Relaxed structures from a DFT study of the etch step (*O)3Si(CH3) + HCl(g) → (*O)3SiCl + CH4(g) (HCl replacing CH3) on amorphous SiO2 with 4.1 Si-CH3 per nm²

They can include metastable forms, forms that only their symmetry keeps from distorting, and reference structures, such as a clean host or a free molecule. Many lattices were held, and may come from another functional. Learned potentials proposed many of the starting structures, and made any amorphous part.

A slab (6 C, 1 Cl, 25 H, 54 O and 29 Si atoms), relaxed in r2SCAN+rVV10 with the first 34 atoms held:
115
Lattice="12.0481 0 0 -0.1842 12.0409 0 0 0 27.5" pbc="T T F"
H 6.495 8.504 6
H 1.397 2.37 6.221
H 5.891 4.253 6.189
H 11.44 11.547 6.235
O 0.269 11.591 6.618
O 0.771 2.226 6.933
O 8.161 3.645 7.092
H 10.633 4.226 7.212
Si 6.606 3.958 7.436
Si 6.571 8.685 7.449
Si 0.771 0.764 7.654
O 7.192 10.182 7.743
H 2.94 4.14 7.884
Si 9.444 3.98 8.027
O 5.941 2.668 8.148
O 7.549 7.546 8.092
O 5.076 8.57 8.086
O 2.237 0.405 8.21
O 6.488 5.182 8.481
O 9.145 0.083 8.704
O 11.695 0.874 8.784
O 9.067 5.368 8.81
O 3.884 10.753 8.875
O 9.703 2.679 8.951
Si 7.654 6.183 8.968
Si 7.948 10.878 9
Si 3.326 0.06 9.347
Si 10.2 1.178 9.301
Si 4.285 9.267 9.312
O 8.806 9.659 9.647
O 2.968 8.441 9.835
O 6.863 11.426 10.101
O 5.329 9.28 10.562
O 2.308 11.819 10.685
Si 2.999 4.305 9.334
O 2.989 5.9 9.477
O 4.468 1.165 9.658
Si 5.356 2.517 9.667
O 4.37 3.747 9.988
O 1.782 3.628 10.17
O 7.331 6.451 10.528
Si 2.848 7.03 10.594
O 6.509 2.608 10.821
O 10.336 1.088 10.901
Si 9.223 9.485 11.204
O 1.418 6.816 11.334
O 10.698 10.058 11.442
O 11.709 3.278 11.582
O 4.145 7.027 11.584
Si 1.282 3.343 11.688
O 9.049 7.971 11.71
Si 7.106 11.452 11.712
O 9.009 3.15 11.8
Si 10.434 2.345 11.922
Si 4.981 8.396 11.915
Si 7.576 2.396 12.024
Si 7.709 7.087 11.962
Si 2.027 0.322 12.132
O 7.942 0.83 12.073
O 8.194 10.343 12.096
O 1.974 1.957 12.218
O 0.338 11.865 12.365
O 6.425 7.957 12.509
O 1.659 4.599 12.682
O 5.881 11.23 12.742
Si 1.171 6.161 12.806
O 3.972 9.251 12.847
Si 11.454 10.618 12.754
O 8.07 5.995 13.074
O 0.326 9.366 13.2
O 2.799 11.669 13.247
O 10.7 1.793 13.403
O 11.722 6.207 13.443
O 7.071 2.704 13.541
O 1.957 7.21 13.791
Si 3.388 10.311 13.931
O 10.407 11.21 13.865
H 10.388 4.325 14.182
H 8.9 3.471 14.288
Si 1.166 8.556 14.326
Si 6.007 11.173 14.404
Si 10.35 0.671 14.512
Si 8.569 5.862 14.633
H 7.14 9.058 14.585
C 9.465 4.255 14.761
H 8.329 10.337 14.75
O 6.252 0.647 14.945
O 8.795 0.98 14.947
Si 7.358 1.814 14.912
O 2.27 9.589 14.862
O 4.572 10.66 14.944
Si 11.327 6.653 15.006
O 9.736 6.972 14.999
C 7.315 10.045 15.017
H 6.274 5.514 15.434
O 0.071 8.041 15.392
H 0.452 0.841 15.631
H 6.781 7.193 15.627
C 7.11 6.155 15.724
H 9.719 3.964 15.779
H -0.052 4.391 15.834
C 11.457 0.85 15.965
H 7.237 9.966 16.105
C 11.947 5.406 16.228
C 7.079 2.788 16.442
H 6.086 3.243 16.389
H 11.279 1.788 16.497
H 0.909 5.703 16.526
H 11.33 0.029 16.675
H 7.802 3.57 16.654
H 7.336 5.978 16.778
H 8.686 0.154 16.862
H 11.334 5.393 17.133
H 7.071 2.09 17.284
Cl 8.48 11.807 18.093

A slab (6 C, 1 Cl, 25 H, 54 O and 29 Si atoms), relaxed in r2SCAN+rVV10 with the first 34 atoms held:
115
Lattice="12.0481 0 0 -0.1842 12.0409 0 0 0 27.5" pbc="T T F"
H 6.495 8.504 6
H 1.397 2.37 6.221
H 5.891 4.253 6.189
H 11.44 11.547 6.235
O 0.269 11.591 6.618
O 0.771 2.226 6.933
O 8.161 3.645 7.092
H 10.633 4.226 7.212
Si 6.606 3.958 7.436
Si 6.571 8.685 7.449
Si 0.771 0.764 7.654
O 7.192 10.182 7.743
H 2.94 4.14 7.884
Si 9.444 3.98 8.027
O 5.941 2.668 8.148
O 7.549 7.546 8.092
O 5.076 8.57 8.086
O 2.237 0.405 8.21
O 6.488 5.182 8.481
O 9.145 0.083 8.704
O 11.695 0.874 8.784
O 9.067 5.368 8.81
O 3.884 10.753 8.875
O 9.703 2.679 8.951
Si 7.654 6.183 8.968
Si 7.948 10.878 9
Si 3.326 0.06 9.347
Si 10.2 1.178 9.301
Si 4.285 9.267 9.312
O 8.806 9.659 9.647
O 2.968 8.441 9.835
O 6.863 11.426 10.101
O 5.329 9.28 10.562
O 2.308 11.819 10.685
Si 2.994 4.305 9.334
O 2.982 5.899 9.48
O 4.47 1.165 9.661
Si 5.353 2.521 9.665
O 4.365 3.748 9.987
O 1.777 3.621 10.163
O 7.329 6.455 10.527
Si 2.847 7.031 10.595
O 6.509 2.628 10.818
O 10.328 1.083 10.902
Si 9.223 9.483 11.204
O 1.418 6.824 11.338
O 10.703 10.046 11.436
O 11.707 3.272 11.575
O 4.146 7.027 11.582
Si 1.279 3.339 11.683
O 9.044 7.973 11.716
Si 7.103 11.45 11.711
O 9.017 3.141 11.82
Si 10.442 2.332 11.931
Si 4.981 8.396 11.916
Si 7.574 2.405 12.018
Si 7.705 7.085 11.965
Si 2.027 0.32 12.132
O 7.918 0.837 12.066
O 8.204 10.355 12.095
O 1.972 1.954 12.212
O 0.341 11.856 12.356
O 6.424 7.961 12.513
O 1.653 4.597 12.671
Si 11.466 10.602 12.745
O 5.883 11.22 12.747
Si 1.167 6.158 12.805
O 3.97 9.249 12.848
O 8.06 5.984 13.068
O 0.346 9.353 13.181
O 2.799 11.667 13.249
O 10.742 1.77 13.404
O 11.716 6.208 13.435
O 7.056 2.713 13.54
O 1.957 7.197 13.798
Si 3.381 10.305 13.933
O 10.426 11.186 13.866
H 4.121 3.66 14.228
H 10.409 4.325 14.19
H 8.927 3.455 14.266
Si 1.165 8.545 14.324
Si 5.997 11.171 14.408
Si 10.344 0.647 14.501
Si 8.561 5.84 14.629
H 3.559 2.054 14.746
H 7.117 9.061 14.708
H 8.323 10.338 14.692
O 8.768 0.946 14.827
Si 7.366 1.761 14.848
C 9.476 4.244 14.751
O 6.216 0.659 14.937
O 2.265 9.582 14.864
O 4.565 10.655 14.948
C 3.63 3.105 15.028
Si 11.315 6.649 14.998
O 9.724 6.962 14.991
C 7.325 10.08 15.04
H 2.631 3.513 15.184
O 0.055 8.043 15.38
H 6.283 5.448 15.453
H 6.745 7.146 15.618
C 7.103 6.118 15.722
H 0.369 0.756 15.787
H 9.7 3.952 15.776
H -0.036 4.396 15.822
H 4.211 3.191 15.946
C 11.351 0.83 16.022
H 7.311 10.094 16.134
C 11.944 5.407 16.222
H 11.173 1.796 16.499
H 0.897 5.718 16.533
Cl 7.21 2.839 16.559
H 11.114 0.044 16.744
H 7.347 5.953 16.774
H 11.32 5.376 17.12

A slab (6 C, 1 Cl, 25 H, 54 O and 29 Si atoms), relaxed in r2SCAN+rVV10 with the first 34 atoms held:
115
Lattice="12.0481 0 0 -0.1842 12.0409 0 0 0 27.5" pbc="T T F"
H 6.495 8.504 6
H 1.397 2.37 6.221
H 5.891 4.253 6.189
H 11.44 11.547 6.235
O 0.269 11.591 6.618
O 0.771 2.226 6.933
O 8.161 3.645 7.092
H 10.633 4.226 7.212
Si 6.606 3.958 7.436
Si 6.571 8.685 7.449
Si 0.771 0.764 7.654
O 7.192 10.182 7.743
H 2.94 4.14 7.884
Si 9.444 3.98 8.027
O 5.941 2.668 8.148
O 7.549 7.546 8.092
O 5.076 8.57 8.086
O 2.237 0.405 8.21
O 6.488 5.182 8.481
O 9.145 0.083 8.704
O 11.695 0.874 8.784
O 9.067 5.368 8.81
O 3.884 10.753 8.875
O 9.703 2.679 8.951
Si 7.654 6.183 8.968
Si 7.948 10.878 9
Si 3.326 0.06 9.347
Si 10.2 1.178 9.301
Si 4.285 9.267 9.312
O 8.806 9.659 9.647
O 2.968 8.441 9.835
O 6.863 11.426 10.101
O 5.329 9.28 10.562
O 2.308 11.819 10.685
Si 2.994 4.306 9.335
O 2.987 5.901 9.478
O 4.471 1.164 9.659
Si 5.354 2.52 9.666
O 4.364 3.746 9.986
O 1.775 3.633 10.171
O 7.331 6.457 10.526
Si 2.85 7.03 10.595
O 6.513 2.627 10.814
O 10.334 1.086 10.901
Si 9.227 9.488 11.204
O 1.423 6.819 11.342
O 10.706 10.052 11.436
O 11.71 3.272 11.591
O 4.15 7.028 11.581
Si 1.283 3.341 11.692
O 9.05 7.976 11.714
Si 7.11 11.458 11.709
O 9.018 3.145 11.817
Si 10.44 2.333 11.934
Si 4.988 8.394 11.916
Si 7.573 2.41 12.021
Si 7.713 7.087 11.961
Si 2.029 0.323 12.132
O 7.927 0.843 12.061
O 8.205 10.356 12.095
O 1.981 1.956 12.209
O 0.341 11.863 12.363
O 6.432 7.959 12.513
O 1.659 4.598 12.685
Si 11.462 10.612 12.749
O 5.887 11.23 12.744
Si 1.174 6.158 12.811
O 3.988 9.244 12.862
O 8.076 5.983 13.061
O 0.344 9.363 13.188
O 2.805 11.657 13.236
O 10.724 1.768 13.408
O 11.723 6.209 13.444
O 7.052 2.725 13.534
O 1.957 7.205 13.802
Si 3.385 10.306 13.933
O 10.414 11.188 13.865
H 10.414 4.32 14.16
H 8.943 3.438 14.28
Si 1.166 8.553 14.325
Si 5.998 11.192 14.401
Si 10.317 0.646 14.505
Si 8.574 5.834 14.617
C 9.493 4.239 14.742
H 7.095 9.077 14.718
H 8.319 10.338 14.698
O 8.743 0.945 14.833
O 6.19 0.688 14.926
Si 7.359 1.818 14.89
O 2.272 9.584 14.868
O 4.564 10.68 14.948
Si 11.322 6.655 15.003
O 9.727 6.958 14.994
C 7.316 10.097 15.045
H 4.419 1.403 15.314
H 6.301 5.394 15.432
O 0.057 8.05 15.384
Cl 3.39 2.127 15.626
H 6.717 7.101 15.572
C 7.103 6.086 15.702
H 0.343 0.719 15.798
H 9.76 3.959 15.761
H -0.012 4.408 15.833
C 11.326 0.824 16.026
H 7.3 10.115 16.139
C 11.941 5.417 16.237
H 11.176 1.802 16.493
C 7.15 2.747 16.46
H 6.14 3.163 16.503
H 7.861 3.546 16.644
H 0.882 5.74 16.573
H 11.067 0.055 16.759
H 7.334 5.954 16.762
H 11.297 5.372 17.121
H 7.234 2.018 17.273

A slab (6 C, 1 Cl, 25 H, 54 O and 29 Si atoms), relaxed in r2SCAN+rVV10 with the first 34 atoms held:
115
Lattice="12.0481 0 0 -0.1842 12.0409 0 0 0 27.5" pbc="T T F"
H 6.495 8.504 6
H 1.397 2.37 6.221
H 5.891 4.253 6.189
H 11.44 11.547 6.235
O 0.269 11.591 6.618
O 0.771 2.226 6.933
O 8.161 3.645 7.092
H 10.633 4.226 7.212
Si 6.606 3.958 7.436
Si 6.571 8.685 7.449
Si 0.771 0.764 7.654
O 7.192 10.182 7.743
H 2.94 4.14 7.884
Si 9.444 3.98 8.027
O 5.941 2.668 8.148
O 7.549 7.546 8.092
O 5.076 8.57 8.086
O 2.237 0.405 8.21
O 6.488 5.182 8.481
O 9.145 0.083 8.704
O 11.695 0.874 8.784
O 9.067 5.368 8.81
O 3.884 10.753 8.875
O 9.703 2.679 8.951
Si 7.654 6.183 8.968
Si 7.948 10.878 9
Si 3.326 0.06 9.347
Si 10.2 1.178 9.301
Si 4.285 9.267 9.312
O 8.806 9.659 9.647
O 2.968 8.441 9.835
O 6.863 11.426 10.101
O 5.329 9.28 10.562
O 2.308 11.819 10.685
Si 2.995 4.306 9.335
O 2.987 5.901 9.476
O 4.471 1.164 9.659
Si 5.354 2.52 9.666
O 4.365 3.747 9.987
O 1.777 3.63 10.171
O 7.333 6.454 10.528
Si 2.85 7.03 10.593
O 6.514 2.626 10.812
O 10.335 1.086 10.901
Si 9.227 9.488 11.204
O 1.423 6.818 11.338
O 10.705 10.053 11.439
O 11.712 3.271 11.59
O 4.151 7.026 11.58
Si 1.285 3.34 11.691
O 9.051 7.975 11.714
Si 7.11 11.458 11.709
O 9.019 3.146 11.816
Si 10.441 2.333 11.934
Si 4.988 8.392 11.915
Si 7.575 2.41 12.019
Si 7.714 7.086 11.963
Si 2.03 0.321 12.133
O 7.929 0.842 12.06
O 8.203 10.354 12.096
O 1.981 1.955 12.213
O 0.342 11.862 12.365
O 6.432 7.958 12.512
O 1.662 4.598 12.683
O 5.888 11.233 12.744
Si 1.175 6.158 12.808
Si 11.46 10.612 12.753
O 3.988 9.243 12.861
O 8.077 5.987 13.067
O 0.338 9.362 13.196
O 2.807 11.656 13.235
O 10.725 1.77 13.409
O 11.725 6.207 13.441
O 7.052 2.723 13.531
O 1.96 7.206 13.797
Si 3.386 10.305 13.932
O 10.411 11.192 13.866
H 10.41 4.314 14.169
H 8.931 3.443 14.281
Si 1.167 8.551 14.328
Si 5.999 11.192 14.401
Si 10.316 0.65 14.506
Si 8.578 5.839 14.623
C 9.487 4.238 14.748
H 7.113 9.085 14.711
H 8.324 10.357 14.716
O 8.743 0.953 14.838
O 6.189 0.686 14.932
Si 7.353 1.819 14.89
O 2.274 9.583 14.867
O 4.566 10.679 14.947
Si 11.33 6.646 15.004
O 9.736 6.956 15
C 7.32 10.102 15.049
H 4.376 1.284 15.422
O 0.067 8.039 15.391
H 6.308 5.409 15.455
H 6.728 7.116 15.578
C 7.113 6.102 15.714
H 0.346 0.704 15.795
Cl 3.317 1.942 15.777
H 9.747 3.954 15.767
H -0.013 4.39 15.816
C 11.33 0.821 16.025
H 7.29 10.111 16.143
C 11.956 5.398 16.224
H 11.191 1.801 16.49
C 7.134 2.752 16.456
H 6.11 3.134 16.505
H 0.905 5.711 16.545
H 7.818 3.577 16.63
H 11.063 0.056 16.759
H 7.352 5.978 16.773
H 11.327 5.358 17.118
H 7.249 2.032 17.273

A slab (6 C, 1 Cl, 25 H, 54 O and 29 Si atoms), relaxed in r2SCAN+rVV10 with the first 34 atoms held:
115
Lattice="12.0481 0 0 -0.1842 12.0409 0 0 0 27.5" pbc="T T F"
H 6.495 8.504 6
H 1.397 2.37 6.221
H 5.891 4.253 6.189
H 11.44 11.547 6.235
O 0.269 11.591 6.618
O 0.771 2.226 6.933
O 8.161 3.645 7.092
H 10.633 4.226 7.212
Si 6.606 3.958 7.436
Si 6.571 8.685 7.449
Si 0.771 0.764 7.654
O 7.192 10.182 7.743
H 2.94 4.14 7.884
Si 9.444 3.98 8.027
O 5.941 2.668 8.148
O 7.549 7.546 8.092
O 5.076 8.57 8.086
O 2.237 0.405 8.21
O 6.488 5.182 8.481
O 9.145 0.083 8.704
O 11.695 0.874 8.784
O 9.067 5.368 8.81
O 3.884 10.753 8.875
O 9.703 2.679 8.951
Si 7.654 6.183 8.968
Si 7.948 10.878 9
Si 3.326 0.06 9.347
Si 10.2 1.178 9.301
Si 4.285 9.267 9.312
O 8.806 9.659 9.647
O 2.968 8.441 9.835
O 6.863 11.426 10.101
O 5.329 9.28 10.562
O 2.308 11.819 10.685
Si 2.998 4.306 9.334
O 2.986 5.9 9.476
O 4.469 1.165 9.659
Si 5.356 2.519 9.666
O 4.368 3.748 9.987
O 1.781 3.627 10.17
O 7.33 6.455 10.527
Si 2.849 7.03 10.594
O 6.516 2.623 10.812
O 10.334 1.088 10.902
Si 9.225 9.487 11.204
O 1.42 6.816 11.337
O 10.703 10.053 11.438
O 11.71 3.276 11.58
O 4.148 7.026 11.581
Si 1.282 3.341 11.688
O 9.048 7.975 11.713
Si 7.106 11.454 11.711
O 9.017 3.144 11.822
Si 10.442 2.337 11.932
Si 4.983 8.395 11.915
Si 7.573 2.405 12.023
Si 7.709 7.089 11.962
Si 2.03 0.321 12.133
O 7.927 0.838 12.066
O 8.203 10.353 12.096
O 1.977 1.956 12.218
O 0.343 11.86 12.362
O 6.426 7.958 12.513
O 1.66 4.597 12.683
O 5.884 11.222 12.743
Si 1.172 6.159 12.807
O 3.97 9.247 12.847
Si 11.458 10.613 12.751
O 8.072 5.989 13.067
O 0.334 9.362 13.194
O 2.803 11.667 13.247
O 10.741 1.78 13.408
O 11.722 6.206 13.442
O 7.045 2.72 13.532
O 1.957 7.206 13.795
Si 3.387 10.306 13.931
O 10.413 11.201 13.864
H 10.392 4.32 14.196
H 8.909 3.458 14.302
Si 1.166 8.553 14.325
Si 6.002 11.181 14.405
Si 10.329 0.661 14.505
Si 8.569 5.859 14.626
H 7.147 9.075 14.664
H 8.332 10.367 14.729
O 8.765 0.978 14.848
C 9.465 4.252 14.77
O 6.216 0.663 14.935
Si 7.349 1.803 14.883
O 2.269 9.587 14.864
O 4.573 10.65 14.946
Si 11.326 6.651 15.004
O 9.734 6.97 14.992
C 7.328 10.085 15.037
O 0.067 8.042 15.39
H 6.295 5.453 15.47
H 6.716 7.163 15.539
C 7.101 6.153 15.707
H 0.367 0.721 15.779
H 9.718 3.976 15.794
H -0.056 4.39 15.835
C 11.353 0.826 16.02
H 7.282 10.059 16.13
C 11.947 5.406 16.227
C 7.129 2.762 16.44
H 11.207 1.799 16.498
H 7.71 3.677 16.496
H 0.911 5.701 16.519
H 6.071 3.013 16.556
H 11.101 0.049 16.747
H 7.345 6.066 16.769
H 11.335 5.395 17.133
H 7.405 2.098 17.267
H 8.177 3.89 18.491
Cl 9.122 4.568 19.03

A slab (6 C, 1 Cl, 25 H, 54 O and 29 Si atoms), relaxed in r2SCAN+rVV10 with the first 34 atoms held:
115
Lattice="12.0481 0 0 -0.1842 12.0409 0 0 0 27.5" pbc="T T F"
H 6.495 8.504 6
H 1.397 2.37 6.221
H 5.891 4.253 6.189
H 11.44 11.547 6.235
O 0.269 11.591 6.618
O 0.771 2.226 6.933
O 8.161 3.645 7.092
H 10.633 4.226 7.212
Si 6.606 3.958 7.436
Si 6.571 8.685 7.449
Si 0.771 0.764 7.654
O 7.192 10.182 7.743
H 2.94 4.14 7.884
Si 9.444 3.98 8.027
O 5.941 2.668 8.148
O 7.549 7.546 8.092
O 5.076 8.57 8.086
O 2.237 0.405 8.21
O 6.488 5.182 8.481
O 9.145 0.083 8.704
O 11.695 0.874 8.784
O 9.067 5.368 8.81
O 3.884 10.753 8.875
O 9.703 2.679 8.951
Si 7.654 6.183 8.968
Si 7.948 10.878 9
Si 3.326 0.06 9.347
Si 10.2 1.178 9.301
Si 4.285 9.267 9.312
O 8.806 9.659 9.647
O 2.968 8.441 9.835
O 6.863 11.426 10.101
O 5.329 9.28 10.562
O 2.308 11.819 10.685
Si 2.997 4.305 9.334
O 2.987 5.9 9.475
O 4.469 1.165 9.659
Si 5.356 2.519 9.666
O 4.367 3.747 9.987
O 1.78 3.627 10.17
O 7.331 6.455 10.528
Si 2.85 7.029 10.592
O 6.516 2.624 10.811
O 10.334 1.086 10.902
Si 9.225 9.487 11.204
O 1.421 6.816 11.336
O 10.704 10.052 11.438
O 11.711 3.273 11.583
O 4.149 7.025 11.58
Si 1.283 3.34 11.689
O 9.047 7.975 11.715
Si 7.105 11.454 11.711
O 9.019 3.143 11.822
Si 10.443 2.334 11.934
Si 4.982 8.396 11.915
Si 7.573 2.406 12.022
Si 7.708 7.089 11.963
Si 2.03 0.32 12.133
O 7.924 0.838 12.066
O 8.204 10.354 12.095
O 1.978 1.955 12.218
O 0.343 11.859 12.362
O 6.425 7.96 12.513
O 1.661 4.596 12.683
O 5.883 11.218 12.742
Si 1.174 6.158 12.806
O 3.968 9.247 12.845
Si 11.459 10.611 12.751
O 8.067 5.992 13.073
O 0.335 9.36 13.193
O 2.803 11.666 13.248
O 10.739 1.775 13.409
O 11.723 6.207 13.439
O 7.047 2.723 13.532
O 1.959 7.205 13.795
Si 3.387 10.306 13.931
O 10.415 11.197 13.865
H 10.398 4.319 14.176
H 8.919 3.45 14.299
Si 1.167 8.552 14.324
Si 6.001 11.181 14.404
Si 10.325 0.656 14.507
Si 8.575 5.852 14.627
H 7.124 9.07 14.7
H 8.328 10.349 14.696
O 8.761 0.972 14.847
C 9.477 4.248 14.758
O 6.211 0.664 14.93
Si 7.347 1.802 14.88
O 2.269 9.586 14.864
O 4.573 10.647 14.946
Si 11.331 6.649 15.002
O 9.739 6.965 14.995
C 7.328 10.088 15.038
O 0.068 8.041 15.389
H 6.301 5.454 15.476
H 6.754 7.152 15.61
C 7.121 6.13 15.73
H 0.358 0.713 15.793
H 9.74 3.975 15.781
H -0.041 4.388 15.826
C 11.343 0.82 16.026
H 7.31 10.096 16.132
C 11.96 5.403 16.22
C 7.126 2.756 16.439
H 11.194 1.793 16.504
H 6.084 3.081 16.514
H 7.769 3.624 16.541
H 0.923 5.702 16.51
H 11.085 0.043 16.751
H 7.375 5.995 16.785
H 11.351 5.387 17.129
H 7.315 2.059 17.264
H 8.203 3.801 18.631
Cl 9.178 4.495 19.088

A slab (5 C, 1 Cl, 21 H, 54 O and 29 Si atoms), relaxed in r2SCAN+rVV10 with the first 34 atoms held:
110
Lattice="12.0481 0 0 -0.1842 12.0409 0 0 0 27.5" pbc="T T F"
H 6.495 8.504 6
H 1.397 2.37 6.221
H 5.891 4.253 6.189
H 11.44 11.547 6.235
O 0.269 11.591 6.618
O 0.771 2.226 6.933
O 8.161 3.645 7.092
H 10.633 4.226 7.212
Si 6.606 3.958 7.436
Si 6.571 8.685 7.449
Si 0.771 0.764 7.654
O 7.192 10.182 7.743
H 2.94 4.14 7.884
Si 9.444 3.98 8.027
O 5.941 2.668 8.148
O 7.549 7.546 8.092
O 5.076 8.57 8.086
O 2.237 0.405 8.21
O 6.488 5.182 8.481
O 9.145 0.083 8.704
O 11.695 0.874 8.784
O 9.067 5.368 8.81
O 3.884 10.753 8.875
O 9.703 2.679 8.951
Si 7.654 6.183 8.968
Si 7.948 10.878 9
Si 3.326 0.06 9.347
Si 10.2 1.178 9.301
Si 4.285 9.267 9.312
O 8.806 9.659 9.647
O 2.968 8.441 9.835
O 6.863 11.426 10.101
O 5.329 9.28 10.562
O 2.308 11.819 10.685
Si 2.997 4.306 9.334
O 2.987 5.901 9.476
O 4.469 1.165 9.659
Si 5.353 2.52 9.665
O 4.367 3.748 9.987
O 1.781 3.625 10.168
O 7.331 6.455 10.527
Si 2.849 7.03 10.594
O 6.513 2.624 10.811
O 10.332 1.086 10.902
Si 9.225 9.484 11.204
O 1.42 6.816 11.336
O 10.703 10.052 11.439
O 11.711 3.274 11.578
O 4.148 7.026 11.58
Si 1.284 3.34 11.688
O 9.047 7.973 11.714
Si 7.104 11.45 11.711
O 9.018 3.143 11.817
Si 10.444 2.336 11.931
Si 4.982 8.395 11.915
Si 7.576 2.405 12.014
Si 7.707 7.087 11.965
Si 2.03 0.32 12.133
O 7.921 0.837 12.067
O 8.205 10.354 12.096
O 1.978 1.955 12.217
O 0.341 11.86 12.359
O 6.426 7.963 12.511
O 1.661 4.597 12.68
O 5.884 11.217 12.745
Si 1.172 6.158 12.806
O 3.969 9.248 12.846
Si 11.461 10.61 12.75
O 8.063 5.989 13.071
O 0.337 9.36 13.192
O 2.8 11.665 13.248
O 10.738 1.779 13.406
O 11.722 6.206 13.438
O 7.052 2.717 13.532
O 1.959 7.205 13.794
Si 3.384 10.304 13.932
O 10.419 11.2 13.866
H 10.402 4.326 14.208
H 8.912 3.47 14.269
Si 1.165 8.549 14.325
Si 5.999 11.171 14.406
Si 10.338 0.659 14.506
Si 8.561 5.854 14.634
H 7.134 9.068 14.694
H 8.33 10.353 14.706
O 8.765 0.967 14.839
Si 7.357 1.772 14.845
C 9.464 4.252 14.762
O 6.213 0.662 14.927
O 2.267 9.584 14.865
O 4.57 10.649 14.947
Si 11.321 6.648 15
O 9.731 6.97 14.988
C 7.33 10.086 15.04
O 0.063 8.039 15.386
H 6.276 5.502 15.46
H 6.77 7.191 15.623
C 7.108 6.157 15.727
H 0.364 0.724 15.795
H 9.679 3.954 15.787
H -0.035 4.392 15.822
C 11.348 0.836 16.026
H 7.304 10.087 16.134
C 11.941 5.402 16.225
H 11.2 1.815 16.49
Cl 7.16 2.864 16.543
H 0.891 5.713 16.547
H 11.086 0.069 16.76
H 7.351 5.989 16.779
H 11.308 5.369 17.116

A slab (5 C, 1 Cl, 21 H, 54 O and 29 Si atoms), relaxed in r2SCAN+rVV10 with the first 34 atoms held:
110
Lattice="12.0481 0 0 -0.1842 12.0409 0 0 0 27.5" pbc="T T F"
H 6.495 8.504 6
H 1.397 2.37 6.221
H 5.891 4.253 6.189
H 11.44 11.547 6.235
O 0.269 11.591 6.618
O 0.771 2.226 6.933
O 8.161 3.645 7.092
H 10.633 4.226 7.212
Si 6.606 3.958 7.436
Si 6.571 8.685 7.449
Si 0.771 0.764 7.654
O 7.192 10.182 7.743
H 2.94 4.14 7.884
Si 9.444 3.98 8.027
O 5.941 2.668 8.148
O 7.549 7.546 8.092
O 5.076 8.57 8.086
O 2.237 0.405 8.21
O 6.488 5.182 8.481
O 9.145 0.083 8.704
O 11.695 0.874 8.784
O 9.067 5.368 8.81
O 3.884 10.753 8.875
O 9.703 2.679 8.951
Si 7.654 6.183 8.968
Si 7.948 10.878 9
Si 3.326 0.06 9.347
Si 10.2 1.178 9.301
Si 4.285 9.267 9.312
O 8.806 9.659 9.647
O 2.968 8.441 9.835
O 6.863 11.426 10.101
O 5.329 9.28 10.562
O 2.308 11.819 10.685
Si 2.996 4.306 9.334
O 2.985 5.9 9.477
O 4.47 1.165 9.66
Si 5.353 2.521 9.665
O 4.367 3.748 9.987
O 1.78 3.625 10.169
O 7.331 6.457 10.527
Si 2.85 7.03 10.594
O 6.514 2.627 10.811
O 10.331 1.085 10.902
Si 9.227 9.485 11.203
O 1.422 6.817 11.339
O 10.706 10.05 11.435
O 11.713 3.271 11.582
O 4.15 7.026 11.58
Si 1.285 3.339 11.689
O 9.047 7.975 11.715
Si 7.104 11.449 11.711
O 9.019 3.141 11.819
Si 10.445 2.334 11.933
Si 4.983 8.395 11.916
Si 7.575 2.406 12.014
Si 7.707 7.088 11.965
Si 2.032 0.32 12.134
O 7.918 0.838 12.067
O 8.209 10.358 12.095
O 1.98 1.955 12.218
O 0.343 11.859 12.361
O 6.427 7.964 12.513
O 1.663 4.595 12.681
Si 11.464 10.607 12.747
O 5.885 11.212 12.745
Si 1.174 6.156 12.809
O 3.968 9.247 12.846
O 8.063 5.987 13.069
O 0.34 9.356 13.186
O 2.804 11.665 13.247
O 10.739 1.774 13.408
O 11.724 6.202 13.441
O 7.051 2.718 13.532
O 1.959 7.203 13.798
Si 3.384 10.304 13.932
O 10.42 11.193 13.863
H 10.407 4.32 14.209
H 8.917 3.464 14.27
Si 1.165 8.548 14.324
Si 5.998 11.17 14.406
Si 10.335 0.651 14.504
Si 8.562 5.849 14.63
H 7.12 9.065 14.743
H 8.326 10.341 14.686
O 8.761 0.958 14.832
Si 7.355 1.768 14.842
C 9.467 4.248 14.76
O 6.207 0.662 14.923
O 2.266 9.585 14.864
O 4.57 10.646 14.947
Si 11.32 6.649 15.001
O 9.729 6.967 14.988
C 7.332 10.092 15.049
O 0.061 8.042 15.384
H 6.283 5.475 15.461
H 6.756 7.171 15.611
C 7.108 6.142 15.724
H 0.35 0.698 15.815
H 9.68 3.955 15.788
H 11.957 4.388 15.868
C 11.333 0.822 16.032
H 7.326 10.132 16.142
C 11.942 5.415 16.234
H 11.189 1.804 16.49
Cl 7.169 2.853 16.545
H 0.917 5.695 16.501
H 11.052 0.061 16.765
H 7.352 5.985 16.777
H 11.349 5.442 17.153
